Relaxed surfaces of VCrMn4Co6B6 (Pm)

Miller indices refer to the conventional cell with roughly a = 9.9 Å, b = 2.9 Å, c = 5.8 Å, beta = 90.0°. A slab's termination, or an adsorbate's site, needn't be the most stable one. Unless it was free, the lattice is the bulk crystal's, which may come from another functional.

A (100) slab (12 B, 12 Co, 2 Cr, 8 Mn and 2 V atoms, net moment 40.6 μB), relaxed in r2SCAN with the first 18 atoms held:
36
Lattice="2.9109 0 0 0 5.7663 0 0 0 33.5776" pbc="T T F"
V 0 4.403 12.252
B 1.455 0.299 12.635
Co 1.455 2.45 13.013
Mn 0 0.816 14.286
B 0 3.132 14.313
Co 1.455 4.592 14.283
Co 1.455 2.405 15.559
B 1.455 0.251 15.915
Mn 0 4.382 16.327
Mn 0 1.266 17.251
B 1.455 5.396 17.65
Co 1.455 3.244 18.013
Co 1.455 1.063 19.274
B 0 2.502 19.263
Mn 0 4.825 19.281
Co 1.455 3.233 20.557
B 1.455 5.424 20.906
Cr 0 1.255 21.302
Mn 0 1.13 7.306
B 1.455 5.378 7.861
Co 1.455 3.314 8.006
B 0 2.582 9.225
Co 1.455 1.123 9.317
Mn 0 4.853 9.344
Co 1.455 3.262 10.583
B 1.455 5.461 10.94
Cr 0 1.291 11.328
V 0 4.363 22.231
B 1.455 0.266 22.598
Co 1.455 2.42 22.983
Mn 0 0.794 24.22
Co 1.455 4.543 24.234
B 0 3.062 24.334
Co 1.455 2.352 25.561
B 1.455 0.278 25.705
Mn 0 4.528 26.263

A (201) slab (18 B, 18 Co, 3 Cr, 12 Mn and 3 V atoms, net moment 65.8 μB), relaxed in r2SCAN with the first 18 atoms held:
54
Lattice="2.9109 0 0 0 15.2721 0 0 0 24.7262" pbc="T T F"
Mn 0 3.388 11.045
Co 1.455 5.457 11.147
Mn 0 0.388 11.154
Co 1.455 11.223 11.219
B 1.455 9.093 11.538
Co 1.455 13.698 11.689
V 0 7.433 11.846
B 1.455 1.896 11.91
B 0 12.32 12.151
B 0 5.124 12.577
B 1.455 0.293 12.818
Cr 0 10.044 12.881
Co 1.455 3.76 13.047
B 1.455 8.442 13.221
Co 1.455 6.25 13.508
Mn 0 1.793 13.584
Co 1.455 12.029 13.608
Mn 0 14.068 13.682
Co 1.455 1.155 7.304
Mn 0 14.211 7.327
Co 1.455 6.752 7.409
Mn 0 11.343 7.441
B 1.455 4.727 7.915
Co 1.455 9.3 7.9
V 0 3.143 8.13
B 1.455 12.794 8.186
B 0 7.876 8.266
B 0 0.81 8.71
Cr 0 5.715 9.1
B 1.455 11.195 9.071
Co 1.455 14.689 9.255
B 1.455 4.073 9.522
Co 1.455 1.89 9.728
Co 1.455 7.678 9.814
Mn 0 12.713 9.846
Mn 0 9.694 9.892
Mn 0 7.767 14.837
Mn 0 4.74 14.893
Co 1.455 9.8 14.942
Co 1.455 0.322 14.989
B 1.455 13.46 15.251
Co 1.455 2.772 15.47
V 0 11.774 15.606
B 1.455 6.272 15.659
B 0 1.355 16.031
B 1.455 4.667 16.545
B 0 9.553 16.47
Cr 0 14.338 16.634
Co 1.455 8.151 16.85
B 1.455 12.789 16.858
Mn 0 6.113 17.3
Co 1.455 10.719 17.286
Mn 0 3.249 17.391
Co 1.455 1.087 17.456

A (20-1) slab (18 B, 18 Co, 3 Cr, 12 Mn and 3 V atoms, net moment 63.7 μB), relaxed in r2SCAN with the first 18 atoms held:
54
Lattice="2.9109 0 0 0 15.2184 0 0 0 24.7468" pbc="T T F"
Co 1.455 6.553 11.137
Mn 0 8.588 11.058
Co 1.455 0.778 11.229
V 0 11.567 11.167
B 1.455 2.924 11.517
Co 1.455 13.515 11.682
Mn 0 4.557 11.852
B 1.455 10.061 11.966
B 0 14.915 12.18
B 0 6.821 12.555
Mn 0 1.949 12.891
B 1.455 11.632 12.853
Co 1.455 8.187 13.09
B 1.455 3.591 13.235
Co 1.455 5.737 13.534
Cr 0 10.165 13.601
Co 1.455 15.174 13.611
Mn 0 13.148 13.689
Co 1.455 10.835 7.274
Mn 0 13.003 7.299
Co 1.455 5.216 7.444
V 0 0.664 7.486
Co 1.455 2.663 7.925
B 1.455 7.236 7.905
Mn 0 8.816 8.094
B 1.455 14.431 8.234
B 0 4.107 8.309
B 0 11.115 8.701
B 1.455 0.78 9.098
Mn 0 6.298 9.1
Co 1.455 12.523 9.269
B 1.455 7.942 9.521
Co 1.455 10.084 9.744
Co 1.455 4.327 9.81
Mn 0 2.326 9.905
Cr 0 14.491 9.861
Co 1.455 2.201 14.941
Mn 0 4.216 14.866
V 0 7.222 14.916
Co 1.455 11.653 15.024
B 1.455 13.79 15.226
Co 1.455 9.197 15.479
Mn 0 0.215 15.644
B 1.455 5.693 15.727
B 0 10.621 16.041
B 0 2.397 16.45
B 1.455 7.299 16.593
Mn 0 12.906 16.644
B 1.455 14.478 16.848
Co 1.455 3.798 16.872
Co 1.455 1.25 17.313
Cr 0 5.862 17.325
Mn 0 8.731 17.422
Co 1.455 10.885 17.478

A (001) slab (12 B, 12 Co, 2 Cr, 8 Mn and 2 V atoms, net moment 44.3 μB), relaxed in r2SCAN with the first 14 atoms held:
36
Lattice="2.9109 0 0 0 9.9707 0 0 0 24.963" pbc="T T F"
B 1.455 0.881 10.318
B 1.455 4.137 10.278
B 1.455 5.874 10.894
B 1.455 9.154 10.929
Mn 0 7.505 11.453
Co 1.455 2.519 11.717
Cr 0 0.491 11.917
Mn 0 4.542 11.913
Co 1.455 6.238 13.046
Co 1.455 8.784 13.082
B 0 2.534 13.157
B 0 7.486 13.769
Co 1.455 1.243 13.892
Co 1.455 3.786 13.894
Co 1.455 6.096 7.325
Co 1.455 8.823 7.382
B 0 2.526 7.601
Co 1.455 1.243 8.031
Co 1.455 3.805 8.021
B 0 7.556 7.959
Mn 0 5.454 9.29
V 0 9.514 9.278
Co 1.455 7.472 9.455
Mn 0 2.511 9.725
Mn 0 5.47 15.004
V 0 9.565 15.01
Co 1.455 7.521 15.233
Mn 0 2.528 15.532
B 1.455 4.152 16.037
B 1.455 0.918 16.091
B 1.455 5.891 16.624
B 1.455 9.154 16.667
Mn 0 7.512 17.221
Co 1.455 2.559 17.521
Cr 0 0.474 17.632
Mn 0 4.6 17.636

A (101) slab (18 B, 18 Co, 3 Cr, 12 Mn and 3 V atoms, net moment 62.1 μB), relaxed in r2SCAN with the first 18 atoms held:
54
Lattice="2.9109 0 0 0 11.5358 0 0 0 28.6364" pbc="T T F"
Mn 0 1.177 12.264
Co 1.455 5.608 12.523
B 1.455 11.021 12.595
B 1.455 9.208 12.93
Co 1.455 3.099 13.036
Mn 0 7.512 13.258
Mn 0 10.377 14.144
Co 1.455 0.876 14.278
B 0 2.318 14.279
V 0 4.739 14.341
B 1.455 6.408 14.592
Co 1.455 8.526 14.986
Co 1.455 3.079 15.526
B 1.455 5.244 15.97
Cr 0 6.87 16.172
B 0 9.259 16.225
Co 1.455 10.712 16.237
Mn 0 1.206 16.372
Mn 0 9.557 7.342
Co 1.455 2.657 7.55
B 1.455 8.072 7.785
Co 1.455 0.189 8.016
B 1.455 6.271 8.086
Mn 0 4.644 8.273
Mn 0 7.396 9.079
B 0 10.983 9.236
V 0 1.87 9.32
Co 1.455 9.517 9.34
B 1.455 3.53 9.63
Co 1.455 5.604 10.055
Co 1.455 0.186 10.528
B 1.455 2.335 10.98
Cr 0 3.957 11.199
B 0 6.379 11.249
Co 1.455 7.819 11.248
Mn 0 9.856 11.391
Mn 0 4.076 17.274
Co 1.455 8.51 17.479
B 1.455 2.384 17.597
B 1.455 0.57 17.924
Co 1.455 5.977 18.021
Mn 0 10.416 18.224
Mn 0 1.75 19.147
Co 1.455 3.78 19.311
B 0 5.276 19.349
V 0 7.62 19.284
B 1.455 9.317 19.512
Co 1.455 11.401 20.001
Co 1.455 6.059 20.558
B 1.455 8.132 20.811
B 0 0.592 21.081
Cr 0 9.66 21.121
Co 1.455 1.907 21.339
Mn 0 4.026 21.318

A (10-1) slab (18 B, 18 Co, 3 Cr, 12 Mn and 3 V atoms, net moment 61.6 μB), relaxed in r2SCAN with the first 24 atoms held:
54
Lattice="2.9109 0 0 0 11.5003 0 0 0 29.5" pbc="T T F"
Co 1.455 7.039 11.585
B 1.455 4.914 12.007
Mn 0 3.25 12.221
B 0 0.889 12.29
Co 1.455 10.903 12.279
V 0 8.894 12.433
Mn 0 6.045 13.309
Co 1.455 1.603 13.556
B 1.455 7.734 13.683
B 1.455 9.509 14.005
Co 1.455 4.149 14.052
Mn 0 11.216 14.295
Cr 0 8.37 15.193
B 0 4.867 15.303
Mn 0 2.498 15.383
Co 1.455 6.334 15.36
B 1.455 0.846 15.603
Co 1.455 10.224 16.036
Co 1.455 4.165 16.584
B 1.455 2.04 17.006
Mn 0 0.376 17.221
Co 1.455 8.03 17.279
B 0 9.515 17.29
V 0 6.02 17.432
Co 1.455 2.288 7.298
B 0 3.665 7.469
V 0 0.254 7.558
Mn 0 8.976 8.284
Co 1.455 4.56 8.462
B 1.455 10.626 8.724
B 1.455 0.888 9.038
Co 1.455 6.946 9.021
Mn 0 2.627 9.326
B 0 7.692 10.248
Cr 0 11.225 10.243
Co 1.455 9.184 10.325
Mn 0 5.362 10.399
B 1.455 3.728 10.608
Co 1.455 1.602 11.033
Mn 0 3.168 18.342
Co 1.455 10.223 18.525
B 1.455 4.854 18.685
B 1.455 6.645 18.997
Co 1.455 1.297 19.067
Mn 0 8.304 19.322
Cr 0 5.533 20.115
Mn 0 11.158 20.321
B 0 2.009 20.417
Co 1.455 3.48 20.365
B 1.455 9.459 20.502
Co 1.455 7.311 21.069
Co 1.455 1.184 21.594
B 1.455 10.671 21.772
Mn 0 9.135 22.128

A (301) slab (24 B, 24 Co, 4 Cr, 16 Mn and 4 V atoms, net moment 84.8 μB), relaxed in r2SCAN with the first 27 atoms held:
72
Lattice="2.9109 0 0 0 19.9974 0 0 0 26.5688" pbc="T T F"
Cr 0 6.377 11.295
Mn 0 10.479 11.324
Mn 0 16.566 11.416
Co 1.455 8.463 11.635
B 0 1.488 11.923
B 1.455 4.866 11.93
B 1.455 18.189 11.875
Co 1.455 12.219 12.316
Co 1.455 14.739 12.311
Co 1.455 0.236 12.64
Co 1.455 2.768 12.625
B 1.455 10.187 13.03
B 0 13.472 13.025
B 1.455 16.785 13.069
Co 1.455 6.543 13.331
Mn 0 18.403 13.539
Mn 0 4.492 13.619
V 0 8.616 13.645
Cr 0 11.375 14.17
Mn 0 15.477 14.199
Mn 0 1.567 14.291
Co 1.455 13.461 14.51
B 1.455 3.19 14.75
B 0 6.486 14.798
B 1.455 9.865 14.805
Co 1.455 17.218 15.191
Co 1.455 19.737 15.186
B 1.455 0.183 7.493
Co 1.455 16.59 7.503
Mn 0 14.422 7.93
V 0 18.696 7.938
Cr 0 1.356 8.41
Mn 0 5.381 8.501
Mn 0 11.642 8.58
Co 1.455 3.373 8.761
B 0 16.514 8.945
B 1.455 13.201 9.045
B 1.455 19.856 9.176
Co 1.455 9.763 9.434
Co 1.455 7.22 9.466
Co 1.455 15.252 9.739
Co 1.455 17.763 9.747
B 0 8.47 10.087
B 1.455 5.2 10.168
B 1.455 11.792 10.216
Co 1.455 1.529 10.472
V 0 3.612 10.728
Mn 0 13.428 10.689
Mn 0 19.471 10.785
Co 1.455 5.231 15.53
Co 1.455 7.778 15.484
B 1.455 1.791 15.948
B 1.455 15.183 15.856
B 0 18.457 16.011
Co 1.455 11.533 16.242
Mn 0 3.394 16.408
Mn 0 9.527 16.501
V 0 13.592 16.519
Mn 0 0.527 17.009
Mn 0 6.542 17.141
Cr 0 16.31 17.061
Co 1.455 18.473 17.445
B 1.455 8.227 17.556
B 1.455 14.822 17.558
B 0 11.565 17.786
Co 1.455 2.248 18.125
Co 1.455 4.793 18.216
Co 1.455 10.249 18.412
Co 1.455 12.875 18.373
B 0 3.52 18.543
B 1.455 6.82 18.648
Mn 0 8.258 19.218

A (102) slab (24 B, 24 Co, 4 Cr, 16 Mn and 4 V atoms, net moment 83.3 μB), relaxed in r2SCAN with the first 26 atoms held:
72
Lattice="2.9109 0 0 0 20.7781 0 0 0 25.5239" pbc="T T F"
Co 1.455 10.113 10.799
Co 1.455 1.151 11.153
Mn 0 8.092 11.171
Mn 0 17.53 11.208
Co 1.455 3.71 11.257
Co 1.455 15.531 11.581
B 1.455 12.109 11.749
Co 1.455 19.473 11.826
B 0 0.095 12.173
Cr 0 13.639 12.335
Mn 0 5.382 12.427
B 1.455 7.107 12.516
B 1.455 8.947 12.625
Mn 0 10.669 12.71
V 0 2.43 12.814
B 0 15.945 12.96
Co 1.455 17.353 13.32
B 1.455 3.991 13.458
Co 1.455 0.534 13.566
Co 1.455 12.35 13.921
Mn 0 19.291 13.938
Mn 0 7.95 13.975
Co 1.455 14.909 14.024
Co 1.455 5.952 14.348
B 1.455 2.53 14.516
Co 1.455 9.894 14.593
V 0 0.859 7.419
B 0 14.404 7.632
Co 1.455 15.756 7.733
Co 1.455 19.686 7.979
B 1.455 2.296 8.056
Co 1.455 10.844 8.376
Co 1.455 13.3 8.413
Mn 0 6.387 8.527
Mn 0 17.697 8.478
Co 1.455 4.24 8.75
B 1.455 0.865 9.061
Co 1.455 8.383 9.075
B 0 9.753 9.324
Cr 0 2.452 9.618
Mn 0 14.985 9.671
B 1.455 16.691 9.757
B 1.455 18.517 9.884
Mn 0 20.194 9.904
B 0 4.695 10.109
V 0 12.019 10.076
Co 1.455 6.134 10.535
B 1.455 13.58 10.689
B 0 11.278 14.927
Cr 0 4.059 15.1
Mn 0 16.602 15.284
B 1.455 18.3 15.266
B 1.455 20.146 15.378
Mn 0 1.085 15.471
V 0 13.628 15.54
B 0 6.3 15.798
Co 1.455 7.768 16.039
B 1.455 15.186 16.23
Co 1.455 11.753 16.287
Mn 0 19.147 16.65
Co 1.455 2.79 16.792
Co 1.455 5.285 16.816
Mn 0 9.738 16.768
Co 1.455 17.229 17.243
B 1.455 13.672 17.252
Co 1.455 0.292 17.392
B 0 1.655 17.507
Cr 0 15.162 17.827
B 1.455 8.786 17.899
Mn 0 7.23 17.962
B 1.455 10.597 18.022
Mn 0 12.211 18.227

A (30-1) slab (24 B, 24 Co, 4 Cr, 16 Mn and 4 V atoms, net moment 84.9 μB), relaxed in r2SCAN with the first 30 atoms held:
72
Lattice="2.9109 0 0 0 19.936 0 0 0 27.594" pbc="T T F"
B 0 10.941 11.606
B 1.455 14.234 11.642
B 1.455 7.641 11.662
Co 1.455 0.266 12.044
Co 1.455 17.68 12.018
Co 1.455 9.692 12.363
Co 1.455 12.182 12.391
B 1.455 2.319 12.733
B 1.455 15.609 12.811
B 0 18.96 12.773
Co 1.455 5.954 13.048
Cr 0 14.027 13.268
Mn 0 3.859 13.371
Mn 0 7.967 13.355
Mn 0 1.101 13.897
Mn 0 16.939 13.919
V 0 10.871 14.027
Co 1.455 18.943 14.226
B 1.455 2.648 14.546
B 0 5.948 14.49
B 1.455 9.241 14.526
Co 1.455 12.687 14.902
Co 1.455 15.208 14.928
Co 1.455 4.699 15.247
Co 1.455 7.189 15.275
B 1.455 17.261 15.617
B 1.455 10.615 15.695
B 0 13.967 15.656
Co 1.455 0.961 15.932
Cr 0 9.034 16.151
Co 1.455 16.044 7.297
Mn 0 18.054 7.611
V 0 0.877 8.35
B 0 15.906 8.672
B 1.455 19.254 8.815
Co 1.455 2.758 9.157
Co 1.455 5.353 9.155
Co 1.455 14.722 9.479
Co 1.455 17.22 9.491
B 0 4.099 9.805
B 1.455 0.694 9.955
B 1.455 7.245 9.968
Co 1.455 10.912 10.118
Cr 0 19.004 10.43
Mn 0 8.791 10.465
Mn 0 12.974 10.53
Mn 0 2.047 11.039
Mn 0 6.101 10.993
V 0 15.85 11.105
Co 1.455 4.029 11.321
Mn 0 2.958 16.26
Mn 0 18.837 16.253
Mn 0 11.935 16.762
V 0 5.89 16.884
Mn 0 16.078 16.904
Co 1.455 13.981 17.128
B 1.455 17.698 17.291
B 1.455 4.239 17.389
B 0 0.886 17.466
Co 1.455 7.715 17.81
Co 1.455 10.205 17.809
Co 1.455 2.163 18.146
Co 1.455 19.52 18.097
B 1.455 12.243 18.373
B 1.455 5.647 18.545
B 0 9.003 18.621
Cr 0 4.1 18.991
Mn 0 13.731 19.176
Mn 0 6.891 19.631
Mn 0 11.115 19.626
Co 1.455 8.991 20.086
B 1.455 12.525 20.102

A (10-2) slab (24 B, 24 Co, 4 Cr, 16 Mn and 4 V atoms, net moment 83.2 μB), relaxed in r2SCAN with the first 26 atoms held:
72
Lattice="2.9109 0 0 0 20.7387 0 0 0 25.5534" pbc="T T F"
Co 1.455 5.916 10.816
Co 1.455 14.867 11.135
V 0 7.921 11.192
Cr 0 19.239 11.224
Co 1.455 12.277 11.267
Co 1.455 0.503 11.596
B 1.455 3.955 11.738
Co 1.455 17.303 11.877
B 0 15.866 12.176
Mn 0 2.392 12.347
Mn 0 10.624 12.44
B 1.455 8.897 12.569
Mn 0 5.367 12.729
B 1.455 7.096 12.685
Mn 0 13.586 12.825
B 0 0.118 12.983
Co 1.455 19.412 13.331
B 1.455 12.035 13.436
Co 1.455 15.494 13.588
Co 1.455 3.706 13.907
Co 1.455 1.116 14.04
Cr 0 8.078 13.997
V 0 17.499 13.964
Co 1.455 10.081 14.368
B 1.455 13.533 14.511
Co 1.455 6.142 14.65
Mn 0 15.098 7.365
B 0 1.648 7.639
Co 1.455 0.284 7.791
Co 1.455 17.097 8.03
B 1.455 13.672 8.068
Co 1.455 2.752 8.418
Co 1.455 5.182 8.385
V 0 19.058 8.473
Cr 0 9.667 8.565
Co 1.455 11.763 8.77
B 1.455 15.146 9.042
Co 1.455 7.652 9.134
B 0 6.267 9.328
Mn 0 13.573 9.614
Mn 0 1.073 9.693
B 1.455 20.062 9.788
Mn 0 16.552 9.924
B 1.455 18.26 9.917
Mn 0 4.002 10.082
B 0 11.344 10.125
Co 1.455 9.861 10.55
B 1.455 2.459 10.674
B 0 4.707 14.931
Mn 0 11.977 15.118
B 1.455 18.491 15.327
Mn 0 20.202 15.288
B 1.455 16.676 15.446
Mn 0 14.94 15.497
Mn 0 2.416 15.569
B 0 9.747 15.808
Co 1.455 8.265 16.073
B 1.455 0.88 16.209
Co 1.455 4.309 16.321
V 0 6.32 16.749
Cr 0 17.667 16.679
Co 1.455 10.748 16.831
Co 1.455 13.241 16.791
Co 1.455 19.598 17.237
B 1.455 2.396 17.254
Co 1.455 15.729 17.448
B 0 14.36 17.535
Mn 0 0.885 17.844
B 1.455 7.276 18.01
Mn 0 8.831 17.983
B 1.455 5.465 18.113
Mn 0 3.852 18.238

A (010) slab (24 B, 24 Co, 4 Cr, 16 Mn and 4 V atoms, net moment 90.2 μB), relaxed in r2SCAN with the first 36 atoms held:
72
Lattice="5.7663 0 0 -0.0355 9.9707 0 0 0 24.7481" pbc="T T F"
B 0.334 0.838 10.191
Co 2.486 1.216 10.191
Co 4.628 2.486 10.191
Co 2.441 3.762 10.191
B 0.287 4.118 10.191
B 5.431 5.853 10.191
Co 3.279 6.217 10.191
Co 1.098 7.477 10.191
Co 3.269 8.76 10.191
B 5.459 9.109 10.191
V 4.439 0.455 11.646
Mn 0.852 2.489 11.646
B 3.168 2.516 11.646
Mn 4.417 4.53 11.646
Mn 1.301 5.454 11.646
B 2.538 7.467 11.646
Mn 4.861 7.484 11.646
Cr 1.291 9.505 11.646
B 0.334 0.838 13.102
Co 2.486 1.216 13.102
Co 4.628 2.486 13.102
Co 2.441 3.762 13.102
B 0.287 4.118 13.102
B 5.431 5.853 13.102
Co 3.279 6.217 13.102
Co 1.098 7.477 13.102
Co 3.269 8.76 13.102
B 5.459 9.109 13.102
V 4.439 0.455 14.557
Mn 0.852 2.489 14.557
B 3.168 2.516 14.557
Mn 4.417 4.53 14.557
Mn 1.301 5.454 14.557
B 2.538 7.467 14.557
Mn 4.861 7.484 14.557
Cr 1.291 9.505 14.557
Co 4.723 2.497 7.325
Co 2.366 3.899 7.344
Co 0.982 7.452 7.315
Co 3.348 8.872 7.336
B 0.338 0.829 7.409
Co 2.405 1.122 7.36
B 0.287 4.145 7.415
B 5.437 5.805 7.405
Co 3.363 6.088 7.351
B 5.468 9.12 7.4
V 4.439 0.471 8.746
Mn 0.863 2.486 8.718
B 3.175 2.517 8.681
B 2.537 7.476 8.669
Mn 4.851 7.491 8.713
Cr 1.302 9.482 8.741
Mn 4.416 4.501 8.757
Mn 1.305 5.475 8.758
Co 2.475 1.216 15.972
Co 4.644 2.494 15.994
Co 2.433 3.76 16.004
Co 3.29 6.215 16.007
Co 1.084 7.472 16.017
Co 3.279 8.755 15.983
B 0.332 0.833 16.117
B 0.29 4.119 16.105
B 5.428 5.847 16.104
B 5.46 9.116 16.114
B 3.179 2.469 17.324
B 2.55 7.501 17.331
V 4.37 0.493 17.397
Mn 0.916 2.475 17.479
Mn 4.314 4.459 17.46
Mn 1.412 5.505 17.462
Mn 4.81 7.498 17.488
Cr 1.408 9.461 17.54

A (110) slab (24 B, 24 Co, 4 Cr, 16 Mn and 4 V atoms, net moment 88.4 μB), relaxed in r2SCAN with the first 27 atoms held:
72
Lattice="5.7663 0 0 -0.0355 10.3869 0 0 0 25.6245" pbc="T T F"
Mn 0.852 0.758 10.902
B 3.168 0.784 10.91
Co 1.098 5.953 10.903
Co 3.269 7.185 11.263
B 5.459 7.52 11.36
Mn 4.417 2.717 11.474
Mn 1.301 3.604 11.733
B 0.299 9.152 11.837
Co 2.45 9.515 11.943
Co 4.628 0.347 12.299
B 2.538 5.536 12.297
Mn 4.861 5.553 12.302
Co 2.441 1.572 12.656
B 0.287 1.914 12.756
Cr 1.291 7.493 12.869
V 4.403 8.376 13.127
B 5.431 3.579 13.242
Co 3.279 3.928 13.344
Co 1.098 5.138 13.697
Mn 0.816 10.329 13.697
B 3.132 10.355 13.704
Co 3.269 6.369 14.057
B 5.459 6.705 14.155
Mn 4.417 1.901 14.269
Mn 1.301 2.788 14.527
B 0.299 8.336 14.631
Co 2.45 8.699 14.737
Cr 1.39 9.15 7.274
V 4.306 10.03 7.604
Co 3.412 5.702 7.798
B 5.404 5.16 7.851
Mn 0.909 1.604 8.096
Co 1.005 6.674 8.066
B 3.188 1.54 8.259
Co 3.302 7.963 8.501
B 5.426 8.359 8.473
Mn 4.378 3.492 8.643
Mn 1.299 4.407 8.924
B 0.279 10.004 8.945
Co 2.434 10.327 9.196
Co 4.645 1.164 9.524
B 2.485 6.364 9.48
Mn 4.871 6.422 9.557
Co 2.442 2.389 9.88
B 0.286 2.741 9.926
Cr 1.26 8.293 10.041
V 4.411 9.191 10.314
B 5.431 4.397 10.429
Co 3.287 4.749 10.531
B 2.533 4.743 15.103
Mn 4.867 4.741 15.087
Co 4.593 9.928 15.093
Co 2.435 0.747 15.47
B 0.291 1.099 15.572
Cr 1.287 6.657 15.654
V 4.409 7.564 15.941
B 5.45 2.764 16.068
Co 3.284 3.122 16.09
Mn 0.822 9.454 16.435
Co 1.091 4.362 16.53
B 3.16 9.506 16.54
Co 3.318 5.585 16.853
B 5.451 5.892 16.924
Mn 4.414 1.085 17.083
Mn 1.345 2.015 17.348
B 0.295 7.538 17.299
Co 2.371 7.81 17.411
B 2.558 3.929 17.703
Mn 4.829 3.907 17.878
Co 4.713 9.175 17.86
B 0.322 0.342 18.128
Co 2.257 10.231 18.195
